Relaxed structures: Im-3m Ta(110) on C2/m Ga2O3(100)

9 cells of Ta(110) on 4 of Ga2O3(100), with [1-1-1] along [021]; the film is strained by +5.0% and −2.6% in the plane and −0.9% along its normal. The learned potential PET-MAD placed the film on the substrate, for up to three pairs of terminations. DFT then relaxed up to 6 Å on each side of the interface, with the rest of the substrate held and the rest of the film rigid, and the same atoms of each slab alone.

The interface (Ga64O96Ta45), relaxed in r2SCAN+rVV10:
205
Lattice="6.0793 5.807 0 -6.0793 5.807 0 0 0 48" pbc="T T F"
O -4.56 4.522 7.435
O -1.52 4.522 7.435
O 1.52 4.522 7.435
O 4.559 4.522 7.435
O -4.562 7.026 7.417
O -1.522 7.026 7.417
O 1.518 7.026 7.417
O 4.557 7.026 7.417
Ga -3.042 5.777 7.694
Ga -0.002 5.777 7.694
Ga 3.038 5.777 7.694
Ga -0.002 11.584 7.694
Ga -1.52 2.866 8.295
Ga 1.519 2.866 8.295
Ga -1.52 8.673 8.295
Ga 1.519 8.673 8.295
O 0 2.854 9.357
O -3.04 8.661 9.357
O 0 8.661 9.357
O 3.039 8.661 9.357
O -3.04 5.8 9.585
O 0 5.8 9.585
O 3.04 5.8 9.585
O 0 11.607 9.585
Ga -4.559 5.769 10.599
Ga -1.52 5.769 10.599
Ga 1.52 5.769 10.599
Ga 4.559 5.769 10.599
Ga -3.042 2.958 11.305
Ga -0.002 2.958 11.305
Ga 3.038 2.958 11.305
Ga -0.002 8.765 11.305
O -1.522 4.153 11.44
O 1.518 4.153 11.44
O -1.522 9.96 11.44
O 1.518 9.96 11.44
O -1.521 1.573 11.51
O 1.519 1.573 11.51
O -1.521 7.38 11.51
O 1.519 7.38 11.51
O 0 2.749 13.329
O -3.04 8.556 13.329
O 0 8.556 13.329
O 3.04 8.556 13.329
O 0 0.141 13.417
O -3.04 5.948 13.417
O 0 5.948 13.417
O 3.04 5.948 13.417
Ga -4.559 7.16 13.497
Ga -1.52 7.16 13.497
Ga 1.52 7.16 13.497
Ga 4.559 7.16 13.497
Ga -3.04 4.341 14.304
Ga 0 4.341 14.304
Ga 3.04 4.341 14.304
Ga 0 10.148 14.304
O -1.52 4.299 15.343
O 1.52 4.299 15.343
O -1.52 10.106 15.343
O 1.52 10.106 15.343
O -1.52 1.485 15.427
O 1.52 1.485 15.427
O -1.52 7.292 15.427
O 1.52 7.292 15.427
Ga 0 1.442 16.466
Ga -3.04 7.249 16.466
Ga 0 7.249 16.466
Ga 3.04 7.249 16.466
Ga -4.559 4.431 17.273
Ga -1.52 4.431 17.273
Ga 1.52 4.431 17.273
Ga 4.559 4.431 17.273
O -3.04 3.035 17.441
O 0 3.035 17.441
O 3.04 3.035 17.441
O -3.04 5.643 17.353
O 0 5.643 17.353
O 3.04 5.643 17.353
O 0 8.842 17.441
O 0 11.45 17.353
O -1.52 4.206 19.27
O 1.52 4.206 19.27
O -1.52 10.013 19.27
O 1.52 10.013 19.27
O -1.52 1.599 19.358
O 1.52 1.599 19.358
Ga 0 2.811 19.438
O -1.52 7.405 19.358
O 1.52 7.405 19.358
Ga -3.04 8.618 19.438
Ga 0 8.618 19.438
Ga 3.04 8.618 19.438
Ga -4.559 5.799 20.246
Ga -1.52 5.799 20.246
Ga 1.52 5.799 20.246
Ga 4.559 5.799 20.246
O -3.04 5.756 21.285
O 0 5.756 21.285
O 3.04 5.756 21.285
O 0 11.563 21.285
O -3.04 2.943 21.368
O 0 2.943 21.368
O 3.04 2.943 21.368
O 0 8.749 21.368
Ga -1.52 2.9 22.407
Ga 1.52 2.9 22.407
Ga -1.52 8.707 22.407
Ga 1.52 8.707 22.407
Ga 0 0.081 23.215
Ga -3.04 5.888 23.215
Ga 0 5.888 23.215
Ga 3.04 5.888 23.215
O -4.559 7.1 23.295
O -1.52 7.1 23.295
O 1.52 7.1 23.295
O 4.559 7.1 23.295
O -4.559 4.492 23.383
O -1.52 4.492 23.383
O 1.52 4.492 23.383
O 4.559 4.492 23.383
O -3.012 3.042 25.228
O -3.027 5.66 25.198
O 0.001 5.665 25.206
O 3.054 5.674 25.226
O -0.023 11.463 25.215
O 0.005 3.079 25.283
O 3.033 3.072 25.273
O -0.027 8.871 25.265
Ga -1.52 4.271 25.397
Ga 1.519 4.278 25.399
Ga 1.534 10.047 25.352
Ga -1.535 10.082 25.373
Ga -0.004 1.466 26.13
Ga -3.019 7.268 26.128
Ga -0.033 7.266 26.124
Ga 3.081 7.287 26.157
O -4.553 7.193 27.128
O 1.514 7.239 27.133
O -1.492 1.481 27.229
O -1.52 7.245 27.222
O 1.566 10.034 27.249
O -1.54 4.409 27.336
O 1.51 4.416 27.341
O -1.569 10.114 27.35
Ga 0.043 10 28.241
Ga -0.056 4.404 28.416
Ga 3.007 4.524 28.395
Ga -3.077 4.854 28.414
Ga -4.464 7.156 29.048
Ga 1.502 7.251 28.98
Ga -1.283 1.413 29.154
O 0.208 2.749 29.178
O -6.04 5.794 29.173
O 3.103 6.216 29.181
Ga -1.836 7.346 29.198
O -0.012 8.441 29.263
O 0.576 5.73 29.664
O 2.876 3.759 30.125
O -1.442 4.394 30.247
O 2.432 8.414 30.25
Ta -5.786 5.734 31.326
Ta -0.39 3.019 31.37
Ta -3.191 4.395 31.417
Ta 1.704 4.955 31.439
Ta -0.97 6.093 31.423
Ta 3.538 7.059 31.507
Ta -3.576 7.535 31.472
Ta 0.777 8.43 31.572
Ta -1.72 9.652 31.643
Ta -0.036 1.524 33.742
Ta -0.669 4.689 33.731
Ta 1.33 6.668 33.735
Ta -2.752 2.854 33.774
Ta 2.023 3.403 33.754
Ta 4.025 5.418 33.812
Ta -3.394 6.015 33.76
Ta -1.315 7.922 33.767
Ta 0.629 9.961 33.797
Ta -0.342 3.135 36.059
Ta -3.044 4.426 36.059
Ta 1.684 5.071 36.059
Ta -5.746 5.716 36.059
Ta -1.018 6.361 36.059
Ta 3.711 7.006 36.059
Ta -3.719 7.652 36.059
Ta 1.009 8.297 36.059
Ta -1.693 9.587 36.059
Ta -0.001 1.522 38.402
Ta -2.703 2.812 38.402
Ta 2.026 3.458 38.402
Ta -0.676 4.748 38.402
Ta 4.052 5.393 38.402
Ta -3.378 6.038 38.402
Ta 1.35 6.684 38.402
Ta -1.352 7.974 38.402
Ta 0.674 9.91 38.402
Ta -0.333 3.135 40.587
Ta -3.035 4.425 40.587
Ta 1.693 5.07 40.587
Ta -5.737 5.715 40.587
Ta -1.009 6.361 40.587
Ta 3.72 7.006 40.587
Ta -3.711 7.651 40.587
Ta 1.018 8.296 40.587
Ta -1.684 9.587 40.587

The strained slab of Im-3m Ta(110) alone (Ta45), relaxed in r2SCAN+rVV10:
45
Lattice="6.0793 5.807 0 -6.0793 5.807 0 0 0 22.4" pbc="T T F"
Ta -0.39 3.131 6.685
Ta -3.091 4.421 6.685
Ta 1.636 5.067 6.685
Ta -5.794 5.711 6.685
Ta -1.065 6.357 6.684
Ta 3.663 7.002 6.685
Ta -3.767 7.647 6.685
Ta 0.961 8.293 6.685
Ta -1.741 9.583 6.685
Ta -0.053 1.518 8.903
Ta -2.754 2.808 8.902
Ta 1.974 3.453 8.902
Ta -0.728 4.744 8.902
Ta 4 5.389 8.902
Ta -3.43 6.034 8.903
Ta 1.298 6.679 8.902
Ta -1.404 7.97 8.903
Ta 0.623 9.905 8.903
Ta -0.391 3.13 11.2
Ta -3.093 4.421 11.2
Ta 1.636 5.066 11.2
Ta -5.795 5.711 11.2
Ta -1.066 6.356 11.2
Ta 3.662 7.002 11.2
Ta -3.768 7.647 11.2
Ta 0.96 8.292 11.2
Ta -1.742 9.583 11.2
Ta -0.05 1.517 13.544
Ta -2.751 2.808 13.544
Ta 1.977 3.453 13.544
Ta -0.725 4.743 13.544
Ta 4.003 5.388 13.544
Ta -3.427 6.034 13.544
Ta 1.301 6.679 13.544
Ta -1.401 7.969 13.544
Ta 0.626 9.905 13.544
Ta -0.382 3.13 15.729
Ta -3.084 4.42 15.729
Ta 1.645 5.065 15.729
Ta -5.785 5.711 15.729
Ta -1.057 6.356 15.729
Ta 3.671 7.001 15.729
Ta -3.759 7.646 15.729
Ta 0.969 8.291 15.729
Ta -1.733 9.582 15.729
